Relaxed point defects in InF2I3Rb2 (P4/mmm)

Each is one defect in a periodic cell, named by the atoms that it adds and removes. Nearby atoms may have rearranged, and its site needn't be the most stable one. Unless it was free, the lattice is the bulk crystal's, which may come from another functional.

F in place of one In atom (F13I18In5Rb12, charge -1, atomic moments summing to 0.7 μB), loosely relaxed in r2SCAN+rVV10:
48
Lattice="4.2878 -8.5756 0 8.5756 8.5756 0 0 4.2878 14.0002" pbc="T T T"
F 8.445 -2.197 0.038
In 4.313 -0.044 0.045
In 8.535 -0.026 0.029
F 4.367 2.13 0.046
In 8.563 4.234 0.027
F 8.548 6.196 0.017
F 6.443 -4.341 0.128
F 4.44 -2.232 0.105
F 6.386 4.198 0.054
F 10.744 4.157 0.107
In 4.283 4.252 0.081
In 4.294 -4.335 0.197
F 10.488 0.068 0.173
F 4.364 -6.319 0.686
I 8.577 8.885 2.254
I 8.463 0.017 2.898
I 4.367 0.063 2.893
I 4.277 4.303 2.897
I 8.555 4.27 2.888
I 4.272 -4.089 3.092
Rb 1.986 -1.923 4.608
Rb 6.474 6.547 4.643
Rb 2.103 2.135 4.746
Rb 10.74 2.128 4.697
Rb 6.472 -2.104 4.922
Rb 6.437 2.181 4.873
I 8.547 8.641 6.9
I 4.307 -0.058 7.032
I 8.598 0.012 7.01
I 4.315 4.266 7.018
I 8.629 4.332 6.973
I 4.356 -4.346 7.403
Rb 6.606 -2.061 9.198
Rb 10.605 2.034 9.195
Rb 6.455 6.398 9.219
Rb 10.589 6.527 9.151
Rb 2.323 1.981 9.321
Rb 6.448 2.093 9.294
I 4.293 -4.254 10.675
I 8.546 8.585 11.145
I 4.335 4.253 11.163
I 8.625 4.278 11.162
I 8.599 -0.031 11.254
I 4.325 -0.242 11.355
F 4.183 -3.986 12.558
F 2.357 4.186 13.957
F 6.423 4.242 13.982
F 8.394 6.434 13.985

F in place of one In atom (F13I18In5Rb12, charge -3, atomic moments summing to 0.8 μB), loosely relaxed in r2SCAN+rVV10:
48
Lattice="4.2878 -8.5756 0 8.5756 8.5756 0 0 4.2878 14.0002" pbc="T T T"
F 6.494 -4.175 0.005
F 8.464 -2.176 0.02
F 6.431 -0.004 0.004
In 8.52 -0.024 0.019
F 8.322 2.123 0.032
F 6.376 4.184 0
In 8.568 4.196 0.021
In 4.291 4.287 0.002
F 10.723 4.276 0.001
F 8.576 8.579 0.043
F 10.454 0.104 0.052
F 8.419 6.13 0.173
I 8.592 8.594 2.545
I 4.289 -4.169 2.841
I 4.294 4.28 2.85
I 8.463 -0.068 2.908
I 4.385 0.038 2.87
I 8.6 4.082 2.912
Rb 2.047 -2.06 4.642
Rb 6.567 6.497 4.605
Rb 10.843 2.025 4.689
Rb 2.046 2.072 4.659
Rb 6.403 -2.15 4.882
Rb 6.417 2.138 4.89
I 4.254 -4.293 6.928
I 4.247 -0.02 7.005
I 8.606 -0.004 7.036
I 4.263 4.292 6.972
I 8.613 4.308 6.998
I 8.612 8.578 7.055
Rb 6.446 2.148 9.116
Rb 6.462 6.436 9.124
Rb 10.825 2.221 9.344
Rb 2.02 2.269 9.313
Rb 6.297 -2.21 9.396
Rb 10.821 6.343 9.358
I 4.263 0.203 11.092
I 8.479 4.245 11.134
I 4.398 4.356 11.096
I 8.572 0.004 11.156
I 8.575 8.459 11.158
I 4.273 -4.298 11.432
F 4.478 -1.847 13.842
In 4.302 0.086 13.979
F 4.537 2.16 13.971
F 2.408 4.179 13.956
In 4.342 4.309 13.983
F 4.407 6.461 13.989

I in place of one Rb atom (F12I19In6Rb11, charge +2), loosely relaxed in r2SCAN+rVV10:
48
Lattice="4.2878 -8.5756 0 8.5756 8.5756 0 0 4.2878 14.0002" pbc="T T T"
F 6.449 -4.251 0.009
F 2.267 0.122 0.032
F 6.539 4.365 0.002
F 2.301 -4.185 0.123
F 6.405 0.059 0.148
In 8.636 0.072 0.057
F 10.826 0.091 0.123
F 4.358 2.111 0.076
F 8.663 2.216 0.102
In 8.678 4.381 0.094
F 4.399 -6.312 0.166
F 8.723 6.572 0.208
I 4.531 -3.629 2.711
I 3.922 -0.882 2.716
I 4.424 4.381 2.697
I 8.659 -0.007 2.842
I 8.776 4.37 2.885
I 8.623 8.824 2.876
I 1.941 2.017 4.345
Rb 6.39 2.004 4.568
Rb 6.436 6.401 4.837
Rb 6.547 -2.036 5.015
Rb 10.727 2.192 4.997
Rb 1.898 -2.104 5.281
I 3.674 3.609 6.253
I 4.334 -0.129 7.042
I 8.237 4.175 7.046
I 4.098 -4.254 7.096
I 8.627 -0.161 7.089
I 8.408 8.541 7.157
Rb 2.005 2.045 9.042
Rb 6.395 -2.228 9.101
Rb 6.479 1.981 9.145
Rb 10.583 6.378 9.246
Rb 10.652 2.138 9.309
Rb 6.52 6.502 9.369
I 4.275 4.205 10.909
I 4.251 -0.041 11.009
I 4.329 -4.24 11.205
I 8.517 -0.116 11.245
I 8.497 4.278 11.293
I 8.651 8.688 11.326
In 4.368 4.358 13.65
In 4.367 0.064 13.704
F 4.379 2.229 13.779
In 4.379 -4.18 13.936
F 8.599 2.224 13.961
In 4.378 8.642 13.982

I in place of one Rb atom (F12I19In6Rb11, charge +4), loosely relaxed in r2SCAN+rVV10:
48
Lattice="4.2878 -8.5756 0 8.5756 8.5756 0 0 4.2878 14.0002" pbc="T T T"
F 4.37 -6.377 0.036
F 6.45 -4.296 0.103
F 4.337 -2.102 0.072
In 8.592 0.034 0.052
F 4.272 2.161 0.099
In 8.612 4.338 0.123
F 8.665 6.529 0.145
F 2.224 -4.234 0.159
F 8.514 -2.139 0.204
F 8.587 2.179 0.207
F 6.428 4.349 0.223
F 6.411 0.046 0.301
I 8.425 8.863 2.712
I 4.4 -4.241 2.762
I 4.013 -0.083 2.766
I 9.016 -0.138 2.829
I 2.073 2.15 2.818
I 4.366 4.076 2.841
I 8.613 4.45 2.901
Rb 6.638 -2.094 4.546
Rb 6.757 1.945 4.506
Rb 1.777 -1.93 4.909
Rb 10.754 2.323 5.017
Rb 6.496 6.424 5.103
I 3.906 2.355 6.576
I 4.256 -0.516 6.946
I 4.431 -3.588 6.995
I 8.483 -0.199 7.059
I 8.49 4.276 7.106
I 8.575 8.86 7.105
Rb 6.526 2.104 9.188
Rb 10.633 2.202 9.262
Rb 6.527 6.549 9.316
Rb 10.432 6.52 9.384
Rb 6.55 -2.094 9.473
Rb 1.935 2.178 9.473
I 4.176 -4.125 11.074
I 4.262 0.062 11.081
I 4.375 4.238 11.098
I 8.614 0.051 11.21
I 8.469 4.27 11.312
I 8.477 8.681 11.386
In 4.307 -4.249 13.788
In 4.315 0.047 13.808
In 4.33 4.324 13.834
In 8.612 0.046 13.921
F 10.765 4.311 13.983
F 2.171 4.368 13.989

I in place of one Rb atom (F12I19In6Rb11, charge -2), relaxed in r2SCAN+rVV10:
48
Lattice="4.2878 -8.5756 0 8.5756 8.5756 0 0 4.2878 14.0002" pbc="T T T"
F 8.567 2.137 -0.001
In 4.297 4.291 0.005
F 8.559 6.417 0.007
In 8.572 -0.002 0.078
In 8.581 4.282 0.059
I 4.223 -4.222 2.716
I 4.383 -0.069 2.728
I 4.308 4.294 2.74
I 8.534 8.567 2.729
I 8.533 0.021 2.866
I 8.612 4.233 2.862
Rb 6.436 6.432 4.79
Rb 6.408 -2.542 4.941
Rb 2.16 -1.734 4.924
Rb 6.086 2.12 4.927
Rb 11.073 2.184 4.914
I 2.139 2.155 5.156
I 8.569 0.049 6.94
I 8.588 4.246 6.942
I 4.055 -4.119 7.233
I 4.513 -0.162 7.235
I 4.5 4.505 7.223
I 8.355 8.376 7.227
Rb 2.148 2.143 8.729
Rb 10.681 2.142 9.179
Rb 6.481 2.164 9.183
Rb 6.48 -2.189 9.316
Rb 10.656 6.477 9.326
Rb 6.449 6.428 9.421
I 4.295 -4.344 11.188
I 4.274 0.039 11.171
I 8.575 0.037 11.189
I 4.255 4.202 11.186
I 8.597 4.265 11.233
I 8.599 8.669 11.239
F 4.278 -2.147 13.907
F 6.443 0.001 13.909
F 4.297 2.143 13.882
F 2.143 4.293 13.948
F 6.449 4.304 13.917
F 4.307 6.433 13.888
F 10.707 8.549 13.949
F 6.443 8.561 13.947
In 4.285 0.002 13.971
F 8.584 2.155 13.957
In 4.291 4.281 13.988
F 10.698 4.297 13.954
In 12.856 4.28 13.981

I in place of one Rb atom (F12I19In6Rb11, charge +3, atomic moments summing to 0.7 μB), loosely relaxed in r2SCAN+rVV10:
48
Lattice="4.2878 -8.5756 0 8.5756 8.5756 0 0 4.2878 14.0002" pbc="T T T"
F 4.355 -6.39 0.032
F 2.151 -4.253 0.035
In 8.613 0.033 0.045
F 2.174 0.063 0.018
F 6.436 -4.28 0.135
F 4.271 2.17 0.058
In 8.573 4.332 0.104
F 8.637 6.514 0.129
F 8.532 -2.138 0.15
F 6.459 0.061 0.158
F 8.585 2.177 0.176
F 6.405 4.343 0.187
I 8.484 8.88 2.742
I 4.083 -4.054 2.762
I 4.367 -0.186 2.767
I 8.938 -0.147 2.829
I 4.405 4.029 2.844
I 2.101 2.185 2.91
I 8.521 4.441 2.889
Rb 6.639 -2.259 4.531
Rb 6.746 1.913 4.579
Rb 1.873 -1.885 4.765
Rb 10.766 2.336 4.954
Rb 6.529 6.475 5.064
I 3.927 2.46 6.665
I 4.252 -0.431 6.94
I 4.386 -3.499 7.014
I 8.47 -0.25 7.057
I 8.498 4.285 7.077
I 8.587 8.844 7.087
Rb 10.634 2.19 9.229
Rb 6.521 2.112 9.257
Rb 6.505 6.506 9.309
Rb 10.459 6.534 9.397
Rb 6.528 -2.105 9.516
Rb 1.973 2.141 9.555
I 4.174 -4.172 11.107
I 4.37 4.268 11.146
I 4.286 0.026 11.155
I 8.62 0.055 11.214
I 8.524 4.275 11.285
I 8.419 8.661 11.351
In 4.324 -4.249 13.843
In 4.289 0.04 13.925
In 8.579 0.037 13.94
In 4.334 4.321 13.925
F 4.328 2.181 13.954
F 10.776 4.312 13.99

I in place of one Rb atom (F12I19In6Rb11, charge +1, atomic moments summing to 0.7 μB), loosely relaxed in r2SCAN+rVV10:
48
Lattice="4.2878 -8.5756 0 8.5756 8.5756 0 0 4.2878 14.0002" pbc="T T T"
In 8.66 0.066 0.035
F 4.38 2.155 0.008
F 4.362 -6.37 0.131
F 2.22 -4.217 0.062
F 6.488 0.08 0.061
F 10.833 0.069 0.143
F 8.661 2.209 0.062
In 8.647 4.371 0.08
F 8.68 6.554 0.227
I 4.322 -3.913 2.737
I 4.168 -0.404 2.667
I 4.394 4.385 2.694
I 8.71 0.024 2.831
I 8.67 4.362 2.877
I 8.733 8.85 2.93
I 1.969 2.035 4.55
Rb 6.341 1.988 4.579
Rb 6.467 -2.095 4.833
Rb 6.464 6.433 4.801
Rb 10.763 2.212 4.963
Rb 2.028 -2.047 5.102
I 3.68 3.671 6.352
I 8.592 -0.217 7.039
I 8.263 4.17 7.029
I 4.078 -4.253 7.142
I 4.354 -0.112 7.078
I 8.421 8.492 7.165
Rb 2.041 2.035 9.09
Rb 6.38 -2.215 9.176
Rb 6.434 2.011 9.204
Rb 10.624 2.107 9.229
Rb 10.61 6.425 9.256
Rb 6.491 6.453 9.365
I 4.269 4.222 11.032
I 4.258 -0.069 11.139
I 4.268 -4.309 11.177
I 8.545 -0.059 11.193
I 8.577 4.274 11.248
I 8.599 8.665 11.296
F 4.374 2.199 13.787
In 4.368 4.334 13.834
In 4.376 -4.204 13.917
In 4.354 0.055 13.89
F 8.632 2.216 13.933
F 6.479 0.021 13.972
F 2.221 4.401 13.955
In 4.359 8.633 13.964
F 6.512 8.65 13.963

I in place of one Rb atom (F12I19In6Rb11, charge -1, atomic moments summing to 0.7 μB), relaxed in r2SCAN+rVV10:
48
Lattice="4.2878 -8.5756 0 8.5756 8.5756 0 0 4.2878 14.0002" pbc="T T T"
F 2.17 -4.319 0.012
In 4.313 -4.309 0.012
In 4.291 -0.023 0.004
In 8.576 -0.011 0.041
F 8.583 2.132 0.011
In 4.315 4.275 0.007
In 8.602 4.276 0.033
F 8.579 6.416 0.015
I 4.348 -4.358 2.811
I 4.398 -0.111 2.754
I 8.565 0.025 2.843
I 4.33 4.289 2.757
I 8.635 4.261 2.839
I 8.515 8.573 2.759
Rb 6.476 -2.353 4.839
Rb 2.099 -1.952 4.789
Rb 6.279 2.179 4.814
Rb 6.43 6.434 4.813
Rb 10.896 2.149 4.906
I 2.285 1.986 5.195
I 4.261 0.044 7.007
I 8.456 0.042 6.984
I 8.602 4.261 6.968
I 4.155 -4.059 7.097
I 4.464 4.483 7.192
I 8.347 8.413 7.194
Rb 2.066 2.215 8.958
Rb 6.436 2.181 9.212
Rb 10.685 2.164 9.194
Rb 6.435 -2.118 9.269
Rb 10.652 6.462 9.267
Rb 6.419 6.435 9.403
I 4.282 -4.306 11.186
I 4.256 0.043 11.17
I 8.562 0.045 11.199
I 4.221 4.234 11.207
I 8.587 4.278 11.216
I 8.607 8.653 11.233
F 4.299 -2.156 13.926
F 6.453 -0.012 13.949
F 6.445 4.286 13.938
F 4.308 6.416 13.937
F 4.301 2.111 13.963
F 8.591 2.141 13.976
F 2.142 4.274 13.987
F 10.709 4.29 13.957
F 6.462 8.552 13.961
In 8.572 12.847 13.995

I in place of one In atom (F12I19In5Rb12, charge +2), loosely relaxed in r2SCAN+rVV10:
48
Lattice="4.2878 -8.5756 0 8.5756 8.5756 0 0 4.2878 14.0002" pbc="T T T"
In 4.274 -4.161 -0.001
F 6.402 -4.239 0.02
F 4.104 -2.069 0.005
F 10.837 -0.01 0.002
F 4.191 2.147 0.001
I 4.282 -4.392 2.776
I 4.214 -0.02 2.755
I 8.63 0.003 2.756
I 4.289 4.274 2.779
I 8.561 4.381 2.75
I 8.576 8.583 2.967
Rb 6.426 -2.155 4.785
Rb 6.43 2.136 4.791
Rb 2.219 -2.235 4.874
Rb 2.215 2.209 4.877
Rb 10.624 2.228 4.853
Rb 6.349 6.362 4.867
I 8.564 8.599 6.816
I 4.305 -0.037 6.978
I 8.557 -0.002 6.952
I 4.285 4.273 7.038
I 8.546 4.309 7.01
I 4.29 -4.332 7.188
Rb 6.503 -2.082 9.132
Rb 2.229 2.041 9.146
Rb 10.626 2.053 9.124
Rb 10.621 6.513 9.131
Rb 6.424 2.132 9.202
Rb 6.427 6.431 9.211
I 4.281 -4.304 11.026
I 4.29 -0.11 11.242
I 8.549 -0.007 11.218
I 4.212 4.269 11.231
I 8.631 4.284 11.227
I 8.558 8.671 11.215
F 4.271 -2.277 13.991
F 8.694 2.125 13.997
F 6.422 4.234 13.994
In 8.512 4.224 13.994
F 1.999 4.346 13.977
In 4.337 4.332 13.994
I 12.856 4.285 13.984
F 8.668 6.341 13.983
In 8.571 8.437 13.991
F 6.446 8.531 13.979
F 10.714 8.532 13.995
In 4.282 8.569 13.998
F 8.613 10.836 13.988

I in place of one In atom (F12I19In5Rb12, charge -2), loosely relaxed in r2SCAN+rVV10:
48
Lattice="4.2878 -8.5756 0 8.5756 8.5756 0 0 4.2878 14.0002" pbc="T T T"
I 11.717 -0.913 0.019
F 2.167 -0.066 0.006
F 7.946 2.036 0.045
In 8.544 4.047 0.036
F 10.653 4.01 0.038
F 6.402 4.357 0.018
F 8.876 6.128 0.142
I 4.347 -4.249 2.804
I 4.386 0.034 2.814
I 8.59 -0.03 2.798
I 4.36 4.299 2.796
I 8.615 4.192 2.857
I 8.82 8.706 3.187
Rb 6.576 6.52 4.74
Rb 2.209 -2.131 4.799
Rb 6.473 -2.132 4.757
Rb 6.467 2.146 4.812
Rb 10.833 2.131 4.806
Rb 2.273 2.227 4.86
I 4.339 -4.235 6.838
I 4.356 0.039 6.961
I 8.643 0.037 6.978
I 8.629 4.292 7.032
I 4.385 4.366 6.956
I 8.644 8.594 7.21
Rb 6.527 -2.045 9.128
Rb 2.202 2.214 9.18
Rb 6.462 2.168 9.167
Rb 10.821 6.438 9.247
Rb 6.498 6.478 9.222
Rb 10.868 2.257 9.294
I 4.515 -4.119 10.86
I 4.323 0.137 11.123
I 4.383 4.363 11.125
I 8.636 0.054 11.163
I 8.543 4.269 11.182
I 8.619 8.552 11.25
F 4.359 -2.021 13.884
F 10.255 4.953 13.922
In 4.264 -0.07 13.979
F 6.465 0.076 13.962
F 4.191 2.044 13.963
F 8.465 2.112 13.98
F 6.224 4.034 13.973
In 4.111 4.217 13.965
In 8.277 4.222 13.995
F 4.377 6.414 13.961
In 4.271 8.53 13.978

I in place of one In atom (F12I19In5Rb12, charge -1, atomic moments summing to 0.7 μB), loosely relaxed in r2SCAN+rVV10:
48
Lattice="4.2878 -8.5756 0 8.5756 8.5756 0 0 4.2878 14.0002" pbc="T T T"
I 12.029 -0.658 0.008
F 2.186 0.026 0.009
F 8.07 2.112 0.029
F 10.72 4.084 0.022
In 8.613 4.16 0.022
F 6.489 4.508 0.018
F 9.062 6.307 0.085
I 4.305 -4.287 2.819
I 4.334 0.009 2.824
I 8.606 -0.033 2.784
I 8.574 4.248 2.826
I 4.334 4.281 2.8
I 8.599 8.539 3.094
Rb 2.19 -2.167 4.81
Rb 6.435 -2.166 4.769
Rb 2.164 2.139 4.785
Rb 6.439 2.125 4.802
Rb 10.75 2.14 4.823
Rb 6.445 6.405 4.866
I 4.322 -4.304 6.919
I 4.312 -0.008 6.963
I 8.579 -0.015 6.985
I 4.31 4.286 6.968
I 8.585 4.277 7.024
I 8.572 8.559 7.126
Rb 6.437 -2.134 9.196
Rb 2.173 2.133 9.169
Rb 6.431 2.145 9.183
Rb 10.738 2.125 9.168
Rb 6.442 6.425 9.205
Rb 10.757 6.442 9.205
I 4.305 -4.315 10.949
I 4.299 0.05 11.121
I 4.31 4.308 11.135
I 8.609 0.01 11.185
I 8.573 4.274 11.192
I 8.582 8.563 11.238
F 4.411 -2.013 13.891
F 10.448 5.031 13.949
In 4.332 -0.026 13.979
F 6.513 0.153 13.994
F 4.221 2.091 13.969
F 8.657 2.179 13.984
F 6.297 4.075 13.976
In 4.168 4.27 13.981
In 8.378 4.292 13.99
F 4.461 6.451 13.978
In 4.342 8.584 13.995

Rb in place of one F atom (F11I18In6Rb13, charge +2), loosely relaxed in r2SCAN+rVV10:
48
Lattice="4.2878 -8.5756 0 8.5756 8.5756 0 0 4.2878 14.0002" pbc="T T T"
In 8.602 -4.244 0.03
F 8.572 -2.148 0.038
F 3.737 -1.908 0.047
F 6.356 -0.128 0.049
F 10.776 -0.058 0.006
In 4.221 0.174 0.018
F 2.06 0.506 0.043
F 4.504 2.24 0.029
F 6.473 4.505 0.045
F 6.421 -4.181 0.062
In 4.315 -3.878 0.106
In 8.484 -0.075 0.097
F 10.801 4.025 0.11
In 8.562 4.208 0.123
F 9.123 6.249 0.094
In 8.669 8.251 0.082
I 4.325 -4.381 2.781
I 4.282 -0.011 2.813
I 8.593 0.022 2.843
I 4.29 4.295 2.823
I 8.541 8.627 2.769
I 8.575 4.24 2.872
Rb 2.169 -2.151 4.768
Rb 6.449 -2.148 4.845
Rb 2.22 2.132 4.868
Rb 6.397 2.114 4.855
Rb 10.697 2.141 4.909
Rb 6.406 6.408 4.862
I 8.578 8.579 6.946
I 4.325 -4.318 7.011
I 8.587 -0.007 7.002
I 4.294 4.273 7.03
I 8.555 4.275 6.982
I 4.321 -0.043 7.053
Rb 10.672 6.399 8.868
Rb 2.204 2.083 9.143
Rb 6.454 2.137 9.119
Rb 6.487 -2.161 9.178
Rb 10.704 2.117 9.163
Rb 6.434 6.431 9.199
I 8.582 0 11.234
I 8.472 4.17 11.248
I 4.291 4.281 11.236
I 4.467 -4.449 11.296
I 4.455 0.094 11.347
I 8.515 8.635 11.266
Rb 10.79 6.351 12.372
F 8.578 6.363 13.96

Rb in place of one F atom (F11I18In6Rb13, charge -2), loosely relaxed in r2SCAN+rVV10:
48
Lattice="4.2878 -8.5756 0 8.5756 8.5756 0 0 4.2878 14.0002" pbc="T T T"
F 6.473 0.182 0.004
In 4.354 4.246 0.028
F 10.514 4.467 0.037
F 6.65 -4.373 0.075
In 4.413 -4.342 0.058
F 8.553 -2.159 0.054
In 8.518 -0.022 0.112
F 10.541 -0.001 0.054
F 8.565 2.194 0.054
F 6.418 4.196 0.059
In 8.487 4.473 0.123
In 0.222 0.233 0.173
F 8.352 6.53 0.168
I 4.294 0.014 2.818
I 8.556 -0.015 2.924
I 4.341 4.289 2.883
I 8.546 4.251 2.94
I 4.288 -4.243 3.106
I 8.512 8.448 3.243
Rb 6.436 -2.155 4.812
Rb 2.13 2.131 4.788
Rb 6.412 2.128 4.802
Rb 2.16 -2.155 4.87
Rb 10.728 2.153 4.876
Rb 6.383 6.392 4.92
I 4.307 0.015 6.8
I 4.306 -4.296 6.993
I 8.571 -0.003 7.01
I 4.287 4.276 7.01
I 8.568 4.284 7.036
I 8.547 8.575 7.175
Rb 10.756 6.423 9.005
Rb 2.148 2.168 9.095
Rb 6.466 2.174 9.103
Rb 6.442 -2.185 9.171
Rb 10.665 2.17 9.183
Rb 6.418 6.443 9.249
I 4.326 0.101 10.739
I 4.3 -4.39 10.918
I 4.318 4.306 11.132
I 8.576 0.022 11.178
I 8.494 4.243 11.194
I 8.454 8.652 11.221
Rb 10.867 6.492 12.527
F 4.76 2.182 13.99
F 2.381 3.799 13.962
In 4.371 4.217 13.981
F 4.345 6.37 13.981

Rb in place of one F atom (F11I18In6Rb13, charge +1, atomic moments summing to 0.7 μB), loosely relaxed in r2SCAN+rVV10:
48
Lattice="4.2878 -8.5756 0 8.5756 8.5756 0 0 4.2878 14.0002" pbc="T T T"
F 6.447 -4.249 0.036
F 8.479 -2.149 0.046
F 3.925 -1.922 0.039
F 6.366 -0.139 0.048
In 4.268 0.191 0.02
F 2.201 0.502 0.048
F 8.551 2.137 0.001
F 4.637 2.256 0.036
In 4.333 4.338 0.032
F 6.468 4.554 0.045
In 4.349 -3.92 0.07
In 0.083 -0.098 0.097
In 8.466 -0.053 0.115
F 10.595 -0.109 0.05
F 10.79 4.148 0.059
In 8.565 4.317 0.096
F 8.977 6.387 0.061
I 4.326 -4.403 2.741
I 4.306 -0.022 2.827
I 4.279 4.277 2.829
I 8.544 -0.005 2.877
I 8.571 4.25 2.853
I 8.568 8.498 2.96
Rb 2.171 -2.182 4.812
Rb 6.441 -2.171 4.83
Rb 2.19 2.082 4.845
Rb 6.404 2.12 4.855
Rb 10.712 2.093 4.872
Rb 6.402 6.399 4.873
I 4.316 -4.339 6.892
I 4.311 -0.046 7.05
I 8.563 -0.043 7.044
I 8.551 4.248 6.996
I 4.285 4.26 7.02
I 8.593 8.554 7.067
Rb 10.726 6.343 8.984
Rb 2.214 2.081 9.125
Rb 6.449 2.139 9.117
Rb 6.477 -2.178 9.173
Rb 10.685 2.133 9.156
Rb 6.423 6.421 9.201
I 4.414 -4.446 11.026
I 8.571 -0.015 11.236
I 8.441 4.178 11.237
I 4.3 4.295 11.219
I 4.43 0.091 11.304
I 8.536 8.63 11.26
Rb 10.818 6.315 12.456

Rb in place of one F atom (F11I18In6Rb13, charge -1, atomic moments summing to 0.8 μB), loosely relaxed in r2SCAN+rVV10:
48
Lattice="4.2878 -8.5756 0 8.5756 8.5756 0 0 4.2878 14.0002" pbc="T T T"
F 4.622 -2.202 0.014
F 2.312 -0.411 0.015
In 4.344 -0.092 0.006
F 6.452 0.115 0.03
F 4.317 2.075 0.004
F 8.572 2.203 0.047
In 4.335 4.234 0.025
F 10.603 4.415 0.02
In 4.467 -8.318 0.145
In 4.398 -4.384 0.079
F 6.577 -4.405 0.055
F 8.538 -2.175 0.056
In 8.522 -0.031 0.117
F 10.579 0.017 0.054
F 6.429 4.23 0.051
In 8.519 4.478 0.105
F 8.431 6.572 0.113
I 4.307 0.007 2.824
I 8.571 0.005 2.907
I 4.319 4.285 2.853
I 8.571 4.278 2.897
I 4.289 -4.241 2.979
I 8.546 8.491 3.13
Rb 6.452 -2.151 4.817
Rb 2.167 -2.138 4.847
Rb 2.149 2.136 4.805
Rb 6.424 2.144 4.809
Rb 10.732 2.156 4.857
Rb 6.405 6.411 4.898
I 4.311 0.006 6.89
I 4.312 -4.29 6.955
I 8.576 0.007 7.025
I 4.299 4.284 7.015
I 8.582 4.295 7.015
I 8.555 8.591 7.147
Rb 10.77 6.439 8.989
Rb 2.163 2.144 9.121
Rb 6.458 2.159 9.116
Rb 6.452 -2.167 9.185
Rb 10.672 2.174 9.168
Rb 6.425 6.445 9.253
I 4.358 0.102 10.94
I 4.316 -4.385 10.954
I 8.575 0.013 11.202
I 8.466 4.223 11.219
I 4.303 4.283 11.181
I 8.47 8.688 11.233
Rb 10.796 6.459 12.468

Rb in place of one I atom (F12I17In6Rb13, charge +2), loosely relaxed in r2SCAN+rVV10:
48
Lattice="4.2878 -8.5756 0 8.5756 8.5756 0 0 4.2878 14.0002" pbc="T T T"
In 4.288 -4.354 0.043
In 8.578 4.358 0.042
F 4.286 -6.611 0.075
F 6.424 -4.315 0.087
F 4.254 -2.196 0.146
F 8.608 -2.117 0.084
F 1.964 -0.014 0.076
In 4.258 -0.032 0.059
In 8.605 0.035 0.056
F 10.896 0.009 0.079
F 4.261 2.121 0.085
F 8.609 2.204 0.129
In 4.29 4.289 0.054
F 6.45 4.323 0.052
F 10.713 4.3 0.076
F 8.572 6.609 0.06
F 6.432 0.005 0.186
Rb 8.57 8.567 2.427
I 4.293 -4.673 2.839
I 3.988 -0.046 2.845
I 8.891 0.045 2.844
I 4.318 4.292 2.847
I 8.559 4.662 2.845
Rb 6.411 -2.122 4.675
Rb 6.467 2.114 4.74
Rb 2.329 -2.337 5
Rb 2.357 2.293 5.019
Rb 10.509 2.355 5.008
Rb 6.263 6.285 5.074
I 8.584 8.598 6.437
I 4.366 -4.349 7.009
I 4.361 -0.031 7.016
I 8.554 0.012 6.998
I 8.507 4.343 7.14
I 4.323 4.268 7.179
Rb 6.536 -2.05 9.12
Rb 2.239 2.011 9.134
Rb 10.623 2.033 9.108
Rb 10.577 6.595 9.086
Rb 6.428 2.141 9.331
Rb 6.407 6.425 9.394
I 4.269 -4.27 10.618
I 8.562 8.721 11.241
I 4.28 -0.143 11.271
I 8.563 0.016 11.274
I 4.175 4.231 11.302
I 8.684 4.339 11.293
In 4.285 -4.283 13.253

Rb in place of one In atom (F12I18In5Rb13, charge -2), loosely relaxed in r2SCAN+rVV10:
48
Lattice="4.2878 -8.5756 0 8.5756 8.5756 0 0 4.2878 14.0002" pbc="T T T"
F 2.17 -4.265 0.011
F 6.437 0.109 0.024
F 4.133 2.132 -0.001
In 4.302 4.272 0.001
F 6.526 -4.09 0.117
In 8.568 4.175 0.061
Rb 0.039 0.076 0.155
F 8.354 2.109 0.171
F 8.196 6.106 0.343
I 4.283 -4.348 2.738
I 8.655 -0.101 2.814
I 4.328 0.005 2.804
I 4.363 4.256 2.829
I 8.627 4.148 2.941
I 8.597 8.553 3.4
Rb 6.42 -2.181 4.7
Rb 2.199 -2.215 4.815
Rb 6.464 2.073 4.798
Rb 2.195 2.18 4.82
Rb 10.71 2.116 4.946
Rb 6.458 6.364 4.888
I 4.315 -4.27 6.838
I 4.267 -0.002 6.95
I 8.524 -0.027 7.003
I 4.296 4.32 6.98
I 8.578 4.284 7.059
I 8.538 8.581 7.271
Rb 2.102 2.219 9.124
Rb 6.389 2.168 9.106
Rb 6.336 -2.095 9.182
Rb 6.403 6.503 9.239
Rb 10.672 2.151 9.263
Rb 10.684 6.453 9.291
I 4.257 -4.291 10.844
I 4.213 0.24 11.062
I 8.384 4.253 11.122
I 4.282 4.402 11.114
I 8.485 0.036 11.185
I 8.551 8.574 11.272
F 4.697 -1.748 13.527
F 10.424 4.684 13.633
In 4.338 0.165 13.931
F 4.776 2.196 13.907
F 2.481 3.62 13.939
In 4.35 4.291 13.946
F 8.674 2.128 13.994
In 8.52 4.267 13.975
F 6.371 8.298 13.968

Rb in place of one In atom (F12I18In5Rb13, charge -1, atomic moments summing to 0.7 μB), loosely relaxed in r2SCAN+rVV10:
48
Lattice="4.2878 -8.5756 0 8.5756 8.5756 0 0 4.2878 14.0002" pbc="T T T"
F 4.678 -2.124 0.037
F 8.539 2.132 0.025
F 6.439 0.137 0.071
Rb 8.566 8.63 0.64
I 4.323 -4.499 2.727
I 4.329 4.294 2.744
I 4.258 0.004 2.818
I 8.711 -0.005 2.772
I 8.548 4.409 2.792
I 8.608 8.561 4.012
Rb 6.435 -2.135 4.687
Rb 6.482 2.122 4.708
Rb 2.383 -2.346 4.8
Rb 2.356 2.308 4.86
Rb 10.538 2.332 4.869
Rb 6.269 6.27 4.89
I 4.348 -4.362 6.931
I 4.281 -0.022 6.945
I 8.573 0.031 6.958
I 4.282 4.315 7.03
I 8.556 4.386 7.009
I 8.589 8.61 7.286
Rb 6.435 2.152 9.075
Rb 6.363 -2.142 9.24
Rb 6.355 6.47 9.194
Rb 2.142 2.243 9.265
Rb 10.835 6.348 9.329
Rb 10.732 2.25 9.352
I 4.298 0.198 11.05
I 4.348 -4.303 11.146
I 8.532 0.038 11.113
I 8.389 4.29 11.084
I 4.347 4.364 11.133
I 8.589 8.496 11.065
F 4.374 -1.858 13.624
F 10.486 4.374 13.649
In 8.562 -0.03 13.913
In 4.29 0.117 13.88
F 2.409 3.799 13.947
In 4.34 4.281 13.943
In 8.524 4.26 13.911
F 6.368 8.254 13.899
In 8.54 8.501 13.934
F 8.171 10.454 13.858
F 2.121 0.114 13.952
F 6.466 0.073 13.972
F 8.547 2.107 13.975
F 4.141 6.415 13.986
